Relaxed structures from a DFT study of Hf-Si divacancy in Hf2Si (I4/mcm)

They can include metastable forms and reference structures, such as a clean host or a free molecule. Learned potentials proposed many of the starting structures, and made any amorphous part.

A periodic cell (Hf63Si31), relaxed in r2SCAN:
94
Lattice="0 13.1143 0 -13.1143 0 0 -6.5571 6.5571 10.3427" pbc="T T T"
Hf -12.077 2.255 0.002
Hf -7.479 4.199 0.001
Hf -1.047 4.301 0
Hf -10.848 5.518 0
Hf -8.796 7.579 0
Hf -2.242 7.588 0.002
Hf -12.084 8.811 0.001
Hf -1.03 10.868 0
Hf -10.853 12.09 -0.001
Si -9.801 3.27 1.282
Si -3.328 3.273 1.271
Si -6.555 6.532 1.28
Si -13.107 6.553 1.292
Si -9.825 9.839 1.291
Si -3.285 9.84 1.293
Si -13.113 13.117 1.294
Hf -14.153 2.26 2.573
Hf -12.076 4.306 2.581
Hf -5.545 4.305 2.633
Hf -8.792 5.514 2.578
Hf -2.251 5.528 2.58
Hf -10.853 7.579 2.583
Hf -4.309 7.589 2.583
Hf -14.14 8.81 2.578
Hf -7.574 8.816 2.581
Hf -12.082 10.865 2.576
Hf -5.536 10.884 2.59
Hf -8.783 12.083 2.598
Hf -2.292 12.121 2.568
Hf -10.848 14.136 2.578
Hf -4.371 14.17 2.573
Hf -7.607 2.221 2.661
Si -9.835 3.282 3.881
Si -3.277 3.278 3.868
Si -13.113 6.556 3.867
Si -6.56 6.561 3.881
Si -9.832 9.838 3.875
Si -3.282 9.842 3.867
Si -13.118 13.119 3.865
Si -6.559 13.1 3.901
Hf -15.374 14.149 5.149
Hf -5.53 15.365 5.146
Hf -14.143 4.307 5.16
Hf -7.592 4.312 5.174
Hf -10.866 5.538 5.172
Hf -4.308 5.526 5.163
Hf -15.36 7.585 5.169
Hf -8.811 7.593 5.18
Hf -12.086 8.809 5.19
Hf -5.526 8.811 5.167
Hf -14.148 10.872 5.159
Hf -7.583 10.861 5.178
Hf -10.862 12.086 5.165
Hf -4.303 12.092 5.17
Hf -8.807 14.148 5.177
Hf -12.086 15.368 5.166
Si -13.115 6.548 6.484
Si -6.559 6.561 6.47
Si -16.391 9.837 6.458
Si -9.828 9.842 6.463
Si -13.119 13.121 6.452
Si -6.553 13.116 6.453
Si -16.391 16.391 6.462
Si -9.835 16.399 6.47
Hf -14.15 8.813 7.702
Hf -12.081 10.891 7.695
Hf -15.369 5.528 7.756
Hf -8.826 5.548 7.772
Hf -17.419 7.592 7.761
Hf -10.895 7.621 7.786
Hf -7.588 8.818 7.761
Hf -5.519 10.863 7.767
Hf -15.345 12.07 7.764
Hf -8.805 12.09 7.764
Hf -17.411 14.132 7.768
Hf -10.866 14.148 7.753
Hf -14.143 15.363 7.76
Hf -7.58 15.365 7.769
Hf -12.09 17.421 7.761
Hf -5.525 17.421 7.763
Si -13.114 6.593 9.042
Si -6.551 6.56 9.047
Si -9.834 16.39 9.049
Si -16.361 9.829 9.068
Si -9.877 9.836 9.065
Si -13.111 13.094 9.059
Si -6.551 13.11 9.056
Si -16.387 16.39 9.053
Hf -15.349 7.57 10.333
Hf -8.794 7.581 10.335
Hf -10.85 12.101 10.336
Hf -12.094 15.366 10.341
Hf -14.138 17.444 10.328
Hf -10.883 18.614 10.324

A periodic cell (Hf63Si31), relaxed in r2SCAN:
94
Lattice="0 13.1143 0 -13.1143 0 0 -6.5571 6.5571 10.3427" pbc="T T T"
Si -9.822 3.254 1.28
Si -3.231 3.31 1.315
Si -6.564 6.541 1.281
Si -13.112 6.554 1.286
Si -9.836 9.83 1.292
Si -3.3 9.843 1.286
Si -13.129 13.104 1.289
Hf -4.381 14.172 2.543
Hf -14.149 2.238 2.58
Hf -7.584 2.2 2.58
Hf -12.083 4.3 2.582
Hf -5.535 4.28 2.559
Hf -8.803 5.505 2.574
Hf -2.247 5.539 2.585
Hf -10.865 7.572 2.58
Hf -4.317 7.585 2.581
Hf -14.152 8.802 2.575
Hf -7.587 8.805 2.583
Hf -12.093 10.855 2.58
Hf -5.549 10.881 2.587
Hf -8.783 12.074 2.589
Hf -2.3 12.108 2.566
Hf -10.855 14.123 2.573
Si -9.829 3.261 3.866
Si -3.288 3.271 3.865
Si -6.561 6.538 3.874
Si -13.114 6.557 3.894
Si -9.843 9.828 3.873
Si -3.289 9.836 3.868
Si -13.126 13.101 3.873
Si -6.562 13.103 3.897
Hf -14.148 4.296 5.158
Hf -7.597 4.296 5.162
Hf -10.866 5.524 5.163
Hf -4.314 5.511 5.17
Hf -15.371 7.582 5.16
Hf -8.822 7.582 5.186
Hf -12.092 8.804 5.188
Hf -5.53 8.798 5.169
Hf -14.154 10.853 5.177
Hf -7.591 10.853 5.182
Hf -10.871 12.068 5.17
Hf -4.309 12.082 5.176
Hf -15.379 14.139 5.153
Hf -8.814 14.139 5.179
Hf -12.087 15.355 5.17
Hf -5.535 15.361 5.151
Si -13.119 6.546 6.442
Si -6.557 13.115 6.446
Si -6.569 6.544 6.467
Si -16.386 9.819 6.473
Si -9.845 9.828 6.475
Si -13.118 13.096 6.465
Si -16.4 16.385 6.466
Si -9.846 16.393 6.471
Hf -15.34 5.517 7.75
Hf -8.857 5.551 7.773
Hf -17.412 7.566 7.767
Hf -10.938 7.615 7.797
Hf -14.141 8.757 7.759
Hf -7.592 8.796 7.759
Hf -12.092 10.837 7.78
Hf -5.526 10.857 7.757
Hf -15.36 12.062 7.765
Hf -8.804 12.096 7.755
Hf -17.422 14.129 7.759
Hf -10.874 14.142 7.758
Hf -14.144 15.362 7.757
Hf -7.595 15.359 7.764
Hf -12.106 17.438 7.752
Hf -5.536 17.412 7.759
Si -9.788 9.867 9.025
Si -16.393 16.387 9.047
Si -6.572 6.547 9.05
Si -16.379 9.811 9.059
Si -13.121 13.098 9.059
Si -6.555 13.111 9.053
Si -9.857 16.4 9.053
Hf -15.384 7.553 10.341
Hf -8.848 7.578 10.341
Hf -18.642 8.792 10.341
Si -11.971 9.094 10.341
Hf -14.123 10.815 10.341
Hf -7.588 10.863 10.341
Hf -17.417 12.066 10.341
Hf -10.862 12.075 10.341
Hf -15.369 14.131 10.341
Hf -8.807 14.147 10.341
Hf -18.648 15.363 10.341
Hf -12.108 15.371 10.341
Hf -14.157 17.412 10.341
Hf -7.604 17.417 10.341
Hf -17.415 18.638 10.341
Hf -10.938 18.626 10.341

A periodic cell (Hf63Si31), relaxed in r2SCAN:
94
Lattice="0 13.1143 0 -13.1143 0 0 -6.5571 6.5571 10.3427" pbc="T T T"
Hf -1.015 4.314 0.008
Hf -4.275 5.488 0.012
Si -5.338 2.534 0.163
Si -9.794 3.255 1.274
Si -3.217 3.327 1.34
Si -6.539 6.537 1.274
Si -13.095 6.554 1.29
Si -9.821 9.832 1.281
Si -3.286 9.848 1.281
Si -13.121 13.115 1.277
Hf -14.132 2.243 2.581
Hf -7.548 2.206 2.567
Hf -12.063 4.299 2.578
Hf -5.516 4.297 2.598
Hf -8.78 5.506 2.568
Hf -2.232 5.546 2.594
Hf -10.842 7.577 2.573
Hf -4.302 7.584 2.572
Hf -14.14 8.805 2.573
Hf -7.57 8.81 2.572
Hf -12.078 10.858 2.563
Hf -5.532 10.883 2.589
Hf -8.769 12.075 2.578
Hf -2.279 12.114 2.559
Hf -10.837 14.123 2.57
Hf -4.348 14.17 2.579
Si -9.804 3.26 3.862
Si -3.266 3.277 3.861
Si -6.547 6.55 3.873
Si -13.097 6.553 3.868
Si -9.83 9.832 3.883
Si -3.274 9.84 3.865
Si -13.107 13.102 3.863
Si -6.548 13.11 3.888
Hf -10.852 12.076 5.15
Hf -14.128 4.291 5.16
Hf -7.579 4.301 5.162
Hf -10.854 5.528 5.173
Hf -4.302 5.519 5.171
Hf -15.349 7.582 5.165
Hf -8.808 7.581 5.164
Hf -12.08 8.801 5.187
Hf -5.521 8.804 5.166
Hf -14.133 10.858 5.167
Hf -7.577 10.86 5.166
Hf -4.296 12.085 5.171
Hf -15.36 14.135 5.157
Hf -8.791 14.138 5.179
Hf -12.066 15.348 5.162
Hf -5.521 15.364 5.156
Si -9.825 9.835 6.448
Si -6.546 13.113 6.447
Si -13.11 6.536 6.479
Si -6.562 6.557 6.467
Si -16.379 9.825 6.462
Si -13.093 13.088 6.461
Si -16.387 16.377 6.462
Si -9.821 16.391 6.466
Hf -15.374 5.507 7.734
Hf -14.123 8.799 7.737
Hf -7.596 8.817 7.741
Hf -12.085 17.406 7.747
Hf -8.841 5.568 7.77
Hf -17.418 7.582 7.76
Hf -10.909 7.649 7.787
Hf -12.041 10.844 7.752
Hf -5.526 10.852 7.758
Hf -15.336 12.062 7.761
Hf -8.79 12.058 7.75
Hf -17.407 14.124 7.761
Hf -10.84 14.12 7.755
Hf -14.133 15.341 7.751
Hf -7.577 15.36 7.766
Hf -5.525 17.421 7.757
Si -13.152 6.515 8.991
Si -6.571 6.568 9.048
Si -6.548 13.106 9.05
Si -16.384 16.378 9.043
Si -9.834 16.4 9.049
Si -16.364 9.821 9.057
Si -13.085 13.082 9.057
Hf -15.342 7.551 10.312
Hf -8.84 7.643 10.34
Hf -18.634 8.807 10.337
Hf -14.075 10.808 10.334
Hf -17.401 12.07 10.339
Hf -15.346 14.127 10.334
Hf -8.797 14.136 10.341
Hf -18.637 15.363 10.338
Hf -12.082 15.361 10.334
Hf -14.141 17.42 10.317
Hf -7.586 17.423 10.335
Hf -17.413 18.637 10.33
Hf -10.916 18.663 10.332
